Relaxed surfaces of FeAs3 (Im-3)

Miller indices refer to the conventional cell with roughly a = 8.3 Å. A slab's termination, or an adsorbate's site, needn't be the most stable one. Unless it was free, the lattice is the bulk crystal's, which may come from another functional.

A (100) slab (48 As and 16 Fe atoms), relaxed in r2SCAN:
64
Lattice="8.312 0 0 0 8.312 0 0 0 30.7639" pbc="T T F"
As 2.046 4.155 7.757
As 6.277 4.156 7.757
As 4.157 1.217 8.392
As 4.158 7.095 8.392
As 1.162 0 8.685
As 7.154 0 8.686
Fe 2.124 2.155 9.066
Fe 6.191 2.154 9.066
Fe 2.125 6.157 9.066
Fe 6.191 6.158 9.067
As 0.001 2.896 9.892
As 0.001 5.416 9.892
As 2.951 4.156 10.072
As 5.366 4.156 10.072
As 2.876 1.26 11.236
As 5.439 1.26 11.237
As 2.876 7.052 11.236
As 5.439 7.052 11.237
As 0.002 2.844 12.445
As 0.002 5.468 12.445
As 2.917 4.156 12.725
As 5.398 4.156 12.725
Fe 2.07 2.076 13.31
Fe 6.245 2.076 13.31
Fe 2.07 6.236 13.31
Fe 6.245 6.236 13.31
As 1.242 0 14.09
As 7.072 0 14.09
As 4.158 1.282 14.132
As 4.157 7.03 14.132
As 1.287 2.901 15.382
As 7.028 2.901 15.382
As 1.287 5.411 15.382
As 7.028 5.411 15.382
As 4.157 1.282 16.632
As 4.158 7.03 16.632
As 1.242 0 16.674
As 7.072 0 16.674
Fe 2.07 2.076 17.454
Fe 6.245 2.076 17.454
Fe 2.07 6.236 17.454
Fe 6.245 6.236 17.454
As 2.917 4.156 18.039
As 5.398 4.156 18.039
As 0.002 2.844 18.319
As 0.002 5.468 18.319
As 2.876 1.26 19.527
As 5.439 1.26 19.527
As 2.876 7.052 19.528
As 5.439 7.052 19.527
As 2.951 4.156 20.692
As 5.366 4.156 20.692
As 0.001 2.896 20.872
As 0.001 5.416 20.872
Fe 2.125 2.155 21.698
Fe 6.191 2.154 21.697
Fe 2.124 6.157 21.698
Fe 6.191 6.158 21.698
As 1.162 0 22.079
As 7.154 0 22.078
As 4.158 1.217 22.372
As 4.157 7.095 22.372
As 2.046 4.157 23.007
As 6.277 4.155 23.006

A (100) slab (48 As and 16 Fe atoms, net moment 0.3 μB), relaxed in r2SCAN with the first 26 atoms held:
64
Lattice="8.312 0 0 0 8.312 0 0 0 29.5184" pbc="T T F"
As 0 2.872 12.472
As 2.91 4.156 12.51
As 5.402 4.156 12.51
As 0 5.44 12.472
Fe 2.078 2.078 13.304
Fe 6.234 2.078 13.304
Fe 2.078 6.234 13.304
Fe 6.234 6.234 13.304
As 1.246 0 14.098
As 7.066 0 14.098
As 4.156 1.284 14.136
As 4.156 7.028 14.136
As 1.284 2.91 15.382
As 7.028 2.91 15.382
As 1.284 5.402 15.382
As 7.028 5.402 15.382
As 4.156 1.284 16.628
As 4.156 7.028 16.628
As 1.246 0 16.666
As 7.066 0 16.666
Fe 2.078 2.078 17.46
Fe 6.234 2.078 17.46
Fe 2.078 6.234 17.46
Fe 6.234 6.234 17.46
As 2.91 4.156 18.254
As 5.402 4.156 18.254
As 1.305 2.823 7.004
As 7.007 5.489 7.004
As 7.154 3.045 7.253
As 1.158 5.267 7.253
As 4.149 1.236 8.489
As 4.163 7.076 8.489
As 7.121 0.007 8.783
As 1.191 8.305 8.783
Fe 2.104 2.04 9.116
Fe 6.221 2.055 9.12
Fe 2.091 6.257 9.12
Fe 6.208 6.272 9.116
As 0.014 2.878 9.945
As 2.917 4.154 9.92
As 5.395 4.158 9.92
As 8.298 5.434 9.945
As 2.876 1.247 11.254
As 5.441 1.253 11.254
As 2.871 7.058 11.254
As 5.436 7.065 11.254
As -0.001 2.843 18.344
As 0.001 5.469 18.344
As 2.9 1.242 19.468
As 5.411 1.242 19.47
As 2.901 7.07 19.47
As 5.412 7.07 19.468
As 0 2.893 20.865
As 2.929 4.156 20.856
As 5.383 4.156 20.856
As 0 5.419 20.865
Fe 2.128 2.024 21.578
Fe 6.183 2.024 21.579
Fe 2.129 6.288 21.579
Fe 6.184 6.288 21.578
As 1.187 0 22.094
As 7.124 0 22.094
As 4.156 1.222 22.405
As 4.156 7.09 22.405

A (201) slab (72 As and 24 Fe atoms, net moment 0.2 μB), relaxed in r2SCAN with the first 41 atoms held:
96
Lattice="8.312 0 0 0 18.5861 0 0 0 26.7125" pbc="T T F"
As 1.246 13.721 11.515
As 7.066 13.721 11.515
As 4.156 16.557 11.532
As 2.872 10.595 11.685
As 5.44 10.595 11.685
Fe 2.078 8.364 11.87
Fe 6.234 8.364 11.87
Fe 2.078 17.657 11.87
Fe 6.234 17.657 11.87
As 1.284 6.133 12.055
As 7.028 6.133 12.055
As 0 0.17 12.208
As 2.91 3.007 12.225
As 5.402 3.007 12.225
As 4.156 14.329 12.646
As 4.156 7.974 12.953
As 2.91 0.71 13.373
As 5.402 0.71 13.373
As 0 3.547 13.39
As 1.284 16.17 13.544
As 7.028 16.17 13.544
Fe 2.078 4.647 13.729
Fe 6.234 4.647 13.729
Fe 2.078 13.94 13.729
Fe 6.234 13.94 13.729
As 2.872 11.709 13.913
As 5.44 11.709 13.913
As 4.156 5.746 14.067
As 1.246 8.583 14.084
As 7.066 8.583 14.084
As 0 1.319 14.504
As 0 13.55 14.811
As 1.246 6.286 15.232
As 7.066 6.286 15.232
As 4.156 9.123 15.249
As 2.872 3.16 15.402
As 5.44 3.16 15.402
Fe 2.078 0.929 15.587
Fe 6.234 0.929 15.587
Fe 2.078 10.222 15.587
Fe 6.234 10.222 15.587
As 0 16.258 7.373
As 2.927 18.081 7.844
As 5.39 18.083 7.843
Fe 2.006 15.846 8.176
Fe 6.306 15.844 8.176
As 1.224 13.609 8.386
As 7.089 13.611 8.386
As 2.922 10.336 8.65
As 5.337 10.34 8.72
As 4.159 3.196 9.247
As 4.156 15.418 9.186
As 5.441 8.04 9.674
As 2.92 8.07 9.703
As 1.246 5.014 9.808
As 7.092 4.996 9.815
Fe 2.13 2.827 10.018
Fe 6.189 2.824 10.02
Fe 2.053 12.083 9.976
Fe 6.257 12.085 9.978
As 2.867 0.503 10.101
As 5.446 0.501 10.1
As 8.309 11.119 10.081
As 4.155 13.191 10.311
As 1.23 16.016 10.444
As 7.082 16.015 10.443
As 0.003 2.397 11.045
As 0.003 8.994 11.142
As 0 11.19 15.542
As 1.267 17.334 15.736
As 7.046 17.334 15.734
As 2.923 14.108 15.915
As 5.387 14.109 15.914
As 4.156 6.941 16.407
As 4.156 0.464 16.666
As 2.939 11.866 17.023
As 5.365 11.864 17.014
As 0 14.692 17.087
As 1.24 8.671 17.16
As 7.073 8.67 17.157
Fe 2.04 15.793 17.335
Fe 6.274 15.794 17.334
Fe 2.021 6.515 17.43
Fe 6.29 6.516 17.429
As 4.156 16.676 17.397
As 2.923 4.344 17.654
As 5.388 4.345 17.654
As 1.223 0.951 17.787
As 7.088 0.951 17.787
As -0.001 5.841 18.332
As 4.155 1.688 18.908
As 1.231 17.32 18.91
As 7.078 17.322 18.913
Fe 2.091 2.67 19.151
Fe 6.22 2.67 19.15
As -0.001 3.674 19.369
